Relaxed surfaces of WIn2O6 (P321)

Miller indices refer to the conventional cell with roughly a = 8.9 Å, c = 4.8 Å. A slab's termination, or an adsorbate's site, needn't be the most stable one. Unless it was free, the lattice is the bulk crystal's, which may come from another functional.

A (10-11) slab (18 In, 54 O and 9 W atoms), relaxed in r2SCAN with the first 32 atoms held:
81
Lattice="8.9006 0 0 4.4503 9.0953 0 0 0 27.0804" pbc="T T F"
O 3.115 4.383 11.529
In 6.314 6.407 11.528
O 12.015 8.431 11.527
O 5.857 8.536 11.462
O 5.857 4.278 11.594
O 8.72 8.457 11.829
In 2.79 1.03 12.047
In 10.194 4.508 12.717
O 1.25 2.299 12.806
O 4.379 2.317 12.822
W 4.45 4.236 12.902
O 7.428 1.972 13.01
O 4.673 6.144 12.988
O 10.357 6.584 13.002
O 7.625 6.319 13.168
W 8.901 7.688 13.574
In 12.221 7.688 13.574
O 7.625 9.058 13.979
O 2.977 4.309 14.137
O 10.357 8.792 14.145
O 0.223 0.137 14.16
W 8.901 2.045 14.245
O 5.7 3.982 14.342
O 8.829 3.964 14.325
In 5.744 1.773 14.43
In 7.24 5.251 15.1
O 8.72 6.919 15.318
O 7.565 1.898 15.619
O 1.407 2.003 15.553
O 12.015 6.945 15.62
In 6.314 8.97 15.62
O 5.857 6.841 15.686
O 6.047 6.204 7.079
O 5.734 2.234 7.339
O 3.028 1.826 7.512
In 6.133 4.306 7.611
O 8.792 6.01 7.748
In 7.195 7.554 8.103
W 4.496 1.747 8.578
O 8.848 8.906 8.566
O 5.695 8.922 8.679
O 10.431 4.059 8.819
In 1.447 1.977 8.898
O 4.542 3.782 8.867
O 7.677 3.804 8.956
O 11.906 8.364 8.962
W 8.953 5.181 9.314
In 3.273 5.179 9.622
O 7.675 6.505 9.948
O 10.399 6.28 10.044
O 4.752 6.649 10.012
O 5.78 1.466 10.069
O 3.134 1.817 10.119
W 4.38 8.557 10.085
O 8.806 1.417 10.191
In 10.157 8.387 10.258
In 7.276 2.736 10.935
O 8.781 4.321 11.167
In 2.876 3.501 16.089
O 4.354 1.937 16.171
In 10.203 6.991 16.842
O 4.428 4.826 16.913
O 7.389 4.3 16.969
W 4.377 6.72 17.009
O 10.311 4.709 17.087
O 4.804 8.646 17.23
O 7.616 8.996 17.217
O 10.394 9.068 17.312
In 7.825 1.044 17.52
W 4.536 1.134 17.997
W 8.742 4.299 18.156
O 11.958 6.905 18.194
O 9.175 2.557 18.274
O 8.926 6.305 18.371
O 6.248 2.064 18.487
In 5.669 4.108 18.528
O 5.729 6.307 18.547
O 3.93 2.742 18.638
In 7.342 7.57 18.724
O 4.046 0.107 19.442
O 7.655 4.429 19.593

A (10-11) slab (18 In, 54 O and 9 W atoms), relaxed in r2SCAN with the first 27 atoms held:
81
Lattice="8.9006 0 0 4.4503 9.0953 0 0 0 26.345" pbc="T T F"
In 7.24 0.126 11.462
O 8.72 1.794 11.68
O 5.857 5.973 11.915
O 5.857 1.715 12.047
O 3.115 1.82 11.982
In 6.314 3.844 11.981
O 3.115 5.868 11.98
O 8.72 5.894 12.282
In 7.24 7.562 12.501
In 1.294 1.945 13.17
O 5.7 8.831 13.259
O 8.829 8.85 13.275
W 4.45 1.673 13.355
O 4.673 3.582 13.441
O 10.357 4.021 13.455
O 11.878 8.504 13.464
O 7.625 3.756 13.621
In 3.32 5.125 14.027
W 8.901 5.125 14.027
O 7.625 6.495 14.432
O 2.977 1.747 14.59
O 10.357 6.23 14.598
O 4.673 6.669 14.613
W 4.45 8.578 14.698
O 5.7 1.42 14.795
O 8.829 1.401 14.778
In 10.194 8.306 14.883
O 6.415 3.701 7.34
O 4.246 8.287 7.36
O 10.044 8.828 7.802
O 3.86 2.736 7.93
O 7.49 8.421 7.924
In 5.745 1.915 8.027
O 8.946 3.449 8.268
In 11.573 7.58 8.282
In 7.355 5.021 8.512
In 5.608 8.48 8.805
O 8.931 6.363 9.005
O 5.732 6.275 9.188
W 8.705 8.364 9.234
O 3.009 5.806 9.334
O 1.403 1.36 9.433
O 7.459 1.352 9.44
O 4.567 0.985 9.776
W 8.877 2.53 9.77
In 3.188 2.664 9.849
O 7.666 3.992 10.416
O 10.374 7.883 10.42
O 4.697 4.101 10.544
O 10.358 3.643 10.602
W 4.484 5.978 10.572
O 4.299 7.919 10.555
O 7.425 8.14 10.556
In 10.173 5.703 10.684
In 7.161 2.74 15.476
O 8.679 4.335 15.852
O 3.202 4.343 16.029
In 6.276 6.332 16.109
O 11.978 8.412 16.095
O 5.851 8.532 16.109
O 5.896 4.255 16.341
O 8.728 8.522 16.42
In 2.734 1.064 16.477
In 10.324 4.493 17.048
O 4.23 2.208 17.35
O 1.267 2.27 17.536
O 7.268 1.879 17.596
W 4.437 4.158 17.684
O 4.708 6.101 17.671
O 10.246 6.486 17.709
O 7.568 6.482 17.926
In 12.132 7.509 17.992
W 8.813 7.743 18.048
W 8.784 1.606 18.544
O 2.876 4.377 18.588
O 10.477 8.563 18.908
O 4.489 8.965 18.913
In 5.378 1.481 18.985
O 8.026 9.088 18.961
O 5.421 3.598 19.108
O 8.635 2.481 20.005

A (11-21) slab (24 In, 72 O and 12 W atoms), relaxed in r2SCAN with the first 44 atoms held:
108
Lattice="10.1257 0 0 -1.6099 9.9969 0 0 0 27.5657" pbc="T T F"
W 7.371 0.728 11.431
O 3.935 6.077 11.395
W -0.465 7.379 11.414
O 2.654 2.14 11.583
O -0.787 5.491 11.598
O 5.18 8.918 11.729
In 7.522 4.397 11.838
In 3.145 8.126 11.838
O 1.29 6.997 12.098
In 0.843 0.989 12.228
O 5.374 3.876 12.2
O 8.987 0.201 12.33
In 4.59 1.933 12.374
In 1.179 4.839 12.374
O 6.395 6.049 12.846
In 6.892 8.091 12.793
O 2.418 9.849 12.868
O 0.266 2.958 12.985
O 6.594 1.325 13.086
W 4.604 5.405 13.059
O -1.121 7.734 13.185
O 2.972 4.464 13.404
O 3.993 7.12 13.651
O 7.981 3.886 13.914
O 1.635 0.381 14.114
O 3.902 1.935 14.441
O 0.26 5.183 14.356
W 3.447 0.084 14.686
W -0.453 3.43 14.703
O 6.237 8.779 14.667
O 4.955 4.842 14.855
O 1.515 8.194 14.87
O 9.092 1.623 15.001
In 7.056 0.831 15.11
In -0.301 7.099 15.11
O 3.592 9.699 15.37
In 3.145 3.692 15.5
O 7.676 6.578 15.473
O 1.163 2.904 15.603
In 6.892 4.636 15.646
In 3.481 7.541 15.646
In 0.678 0.796 16.065
O 6.33 2.554 16.14
O 8.697 8.751 16.118
O 6.174 4.625 7.022
O 1.635 8.395 7.459
O 3.989 9.789 7.754
O 7.781 6.556 8.034
O 7.279 2.616 8.224
O 1.647 3.368 8.178
W 7.416 4.797 8.213
O 9.234 4.236 8.263
O 2.812 6.244 8.335
W 3.223 8.236 8.312
O 8.39 9.749 8.256
In 5.463 1.694 8.707
In 0.89 5.347 8.746
O 4.991 7.419 8.713
In 0.189 9.273 8.841
O 3.017 1.049 8.892
In 9.06 1.763 8.884
In 6.988 8.288 8.982
O 4.164 3.295 9.338
In 4.401 5.387 9.471
O 0.071 7.148 9.534
O 7.829 0.17 9.656
W 2.309 2.6 9.67
O 6.559 4.895 9.842
O 2.646 8.688 9.908
O 0.624 1.802 10.098
O 1.831 4.424 10.42
O 5.613 1.139 10.692
O 7.816 7.62 10.834
O 8.051 2.441 10.994
O -0.093 9.213 11.045
O 8.9 4.046 16.321
O 2.614 5.682 16.285
W 6.904 8.098 16.348
O 2.745 0.401 16.446
O 5.29 7.148 16.637
O 6.272 9.822 16.929
O 0.181 6.57 17.164
O 3.972 2.916 17.265
O 6.18 4.624 17.685
O 2.605 7.941 17.662
O 0.083 1.685 17.934
W 5.851 2.697 18.072
W 1.853 6.191 18.093
O 7.266 7.672 18.131
In 1.93 9.819 18.337
O 5.504 0.768 18.374
In 9.223 3.868 18.43
O 1.189 4.326 18.384
O 7.565 2.495 18.668
In 5.426 6.274 18.699
O 3.424 5.467 18.91
In -0.937 7.234 18.957
In 5.653 9.642 18.959
In 2.941 3.347 19.053
O -0.184 9.192 19.097
O 2.54 1.335 19.381
O 8.449 5.432 19.446
W 0.518 0.892 19.503
O 5.014 3.198 19.597
O 1.124 6.831 19.585
O 4.947 7.933 19.721
O 9.09 0.042 19.896
O 0.483 2.206 20.636

A (01-11) slab (18 In, 54 O and 9 W atoms), relaxed in r2SCAN with the first 32 atoms held:
81
Lattice="8.9006 0 0 -4.4503 9.0953 0 0 0 26.8964" pbc="T T F"
O 7.444 2.595 11.06
O -2.977 7.107 11.114
O 1.276 2.33 11.226
In 1.66 0.126 11.343
O 4.228 2.416 11.462
In 2.587 3.844 11.863
O 4.228 5.272 12.264
In 1.66 7.562 12.382
O 1.276 5.358 12.5
O 5.923 0.581 12.611
O -1.457 5.093 12.666
O 0.071 0.261 12.84
O 3.2 0.254 12.816
In 7.607 1.945 13.052
W 4.45 1.66 13.216
O 3.043 2.855 13.749
O 5.786 2.96 13.684
O 0.181 3.22 13.839
W 0 5.125 13.908
In 5.58 5.125 13.908
O 0.181 7.031 13.978
O -3.115 7.291 14.133
O 3.043 7.396 14.068
W 4.45 8.591 14.601
In -1.294 8.306 14.765
O 4.522 0.895 14.977
O 7.65 0.901 15.001
O 1.473 0.575 15.206
O -1.457 5.158 15.151
O 1.276 4.893 15.317
In 1.66 2.689 15.435
O 4.228 4.979 15.553
O -0.649 9.019 7.391
In 2.915 1.695 8.17
O 4.365 3.018 8.195
O 1.297 2.996 8.284
O 1.525 7.124 8.263
O 7.496 2.522 8.548
In 1.628 5.103 8.619
O -1.048 6.634 8.676
O 4.352 6.792 8.814
W -0.13 8.152 8.898
In 3.078 8.433 9.159
O 5.775 0.383 9.356
O 0.226 0.667 9.604
O 3.029 0.253 9.74
W -0.089 2.556 9.732
In 5.6 2.577 9.733
O 0.163 4.456 9.967
O 3.061 4.812 10.044
O 5.857 4.754 10.068
W 4.535 6.009 10.453
In -1.233 5.834 10.703
O 0.152 7.449 10.812
O 3.225 7.45 11.02
In 2.523 6.464 15.93
O 4.224 7.866 16.397
In 6.043 0.95 16.462
O 5.917 3.118 16.825
O -1.345 7.706 16.775
O 1.29 7.95 16.821
O 3.132 2.809 16.892
O 0.058 2.855 16.882
In -1.43 4.615 17.135
W 4.432 4.219 17.334
O 3.021 5.503 17.784
O 5.705 5.582 17.844
In -3.159 7.747 17.808
O 0.077 5.729 17.86
O 7.456 0.897 18.15
W 0.01 7.706 18.321
O 4.595 0.515 18.358
W -0.174 2.084 18.488
O 1.21 0.691 18.618
In 3.055 1.811 18.8
O 4.245 3.549 19.039
In 1.55 5.048 19.15
O -1.079 3.397 19.253
O -1.535 7.665 19.258
O 1.457 3.029 19.489
O 1.163 7.08 19.606

A (11-20) slab (18 In, 54 O and 9 W atoms), relaxed in r2SCAN with the first 27 atoms held:
81
Lattice="4.8279 0 0 0 15.4163 0 0 0 27.164" pbc="T T F"
In 0 4.833 11.82
In 0 10.584 11.82
O 3.512 3.163 12.008
O 1.316 12.254 12.008
O 1.34 1.716 12.145
O 3.488 13.7 12.145
O 1.07 6.763 12.204
O 3.757 8.653 12.204
In 0 0 12.35
O 3.757 6.13 13.3
O 1.07 9.286 13.3
O 1.34 4.153 13.409
O 3.488 11.263 13.409
W 2.426 2.569 13.48
W 0 7.708 13.48
W 2.402 12.847 13.48
O 3.512 0.997 13.703
O 1.316 14.419 13.703
O 3.512 3.548 14.731
O 1.316 11.868 14.731
In 2.414 5.468 14.774
In 2.414 9.949 14.774
O 1.34 1.839 14.887
O 1.07 7.076 14.937
O 3.757 8.341 14.937
O 3.488 13.577 14.887
In 2.414 0 15.344
O 1.301 4.687 7.504
O 3.527 10.729 7.504
O 4.11 1.226 7.714
O 3.529 6.203 7.656
O 1.299 9.213 7.656
O 0.718 14.19 7.714
In 0.337 3.014 8.183
In 0 7.708 8.167
In 4.491 12.402 8.183
O 1.427 1.385 8.842
W 2.471 5.273 8.82
W 2.356 10.144 8.82
O 3.401 14.032 8.842
W 0 0 8.861
O 3.375 3.649 8.94
O 1.453 11.767 8.94
O 1.316 6.713 9.342
O 3.512 8.703 9.342
O 1.17 4.047 10.126
O 3.657 11.369 10.126
O 3.867 0.72 10.435
In 2.457 2.233 10.393
O 3.414 5.84 10.434
O 1.414 9.576 10.434
In 2.371 13.183 10.393
O 0.961 14.696 10.435
In 2.414 7.708 10.96
In 0.035 2.884 16.201
In 4.793 12.533 16.201
O 1.39 4.511 16.47
O 3.438 10.905 16.47
O 3.47 6.017 16.62
O 1.358 9.399 16.62
O 3.697 0.981 16.728
O 1.131 14.435 16.728
In 0 7.708 16.773
O 1.022 1.542 17.711
O 3.806 13.875 17.711
O 3.742 3.664 17.803
O 1.086 11.752 17.803
W 2.407 5.11 18
W 2.421 10.306 18
W 0 0 18.081
O 1.189 6.615 18.151
O 3.639 8.801 18.151
In 2.659 2.174 18.743
In 2.169 13.243 18.743
O 1.616 3.91 19.147
O 3.212 11.506 19.147
O 3.726 0.627 19.44
O 3.348 5.967 19.434
O 1.48 9.45 19.434
O 1.102 14.79 19.44
In 2.414 7.708 19.501
